Relaxed crystal structures

Ti2S3 (C2/m), relaxed in r2SCAN+rVV10:
{"group": "C2/m", "cell": {"a": 5.929, "b": 10.267, "c": 5.997, "beta": 109.18}, "sites": [["Ti", "2a", 0, 0, 0], ["Ti", "2d", 0, 0.5, 0.5], ["Ti", "4g", 0, 0.3265, 0], ["S", "4i", 0.2503, 0, 0.7531], ["S", "8j", 0.2499, 0.3322, 0.7423]]}

Pt2S3 (Pmmn), relaxed in r2SCAN+rVV10:
{"group": "Pmmn", "origin": 2, "cell": {"a": 5.897, "b": 5.754, "c": 6.337}, "sites": [["Pt", "4c", 0, 0, 0], ["S", "2a", 0.25, 0.25, 0.2002], ["S", "4e", 0.25, 0.0641, 0.7231]]}

Zr2S3 (C2/m), relaxed in r2SCAN+rVV10:
{"group": "C2/m", "cell": {"a": 6.269, "b": 10.851, "c": 6.311, "beta": 109.3}, "sites": [["Zr", "2a", 0, 0, 0], ["Zr", "2d", 0, 0.5, 0.5], ["Zr", "4g", 0, 0.3255, 0], ["S", "4i", 0.248, 0, 0.751], ["S", "8j", 0.249, 0.331, 0.738]]}

Hf2S3 (C2/m), relaxed in r2SCAN+rVV10:
{"group": "C2/m", "cell": {"a": 6.181, "b": 10.698, "c": 6.247, "beta": 109.22}, "sites": [["Hf", "2a", 0, 0, 0], ["Hf", "2d", 0, 0.5, 0.5], ["Hf", "4g", 0, 0.3257, 0], ["S", "4i", 0.248, 0, 0.751], ["S", "8j", 0.2491, 0.3311, 0.7381]]}

Th2S3 (Pnma), relaxed in r2SCAN+rVV10:
{"group": "Pnma", "cell": {"a": 10.855, "b": 3.923, "c": 10.899}, "sites": [["Th", "4c", 0.0182, 0.25, 0.184], ["Th", "4c", 0.196, 0.25, 0.514], ["S", "4c", 0.1243, 0.25, 0.9441], ["S", "4c", 0.2803, 0.25, 0.2038], ["S", "4c", 0.4474, 0.25, 0.8768]]}

Th2S3 (C2/m), relaxed in r2SCAN+rVV10:
{"group": "C2/m", "cell": {"a": 7.005, "b": 12.112, "c": 6.799, "beta": 110.13}, "sites": [["Th", "2a", 0, 0, 0], ["Th", "2d", 0, 0.5, 0.5], ["Th", "4g", 0, 0.3284, 0], ["S", "4i", 0.2498, 0, 0.751], ["S", "8j", 0.2486, 0.3318, 0.7434]]}
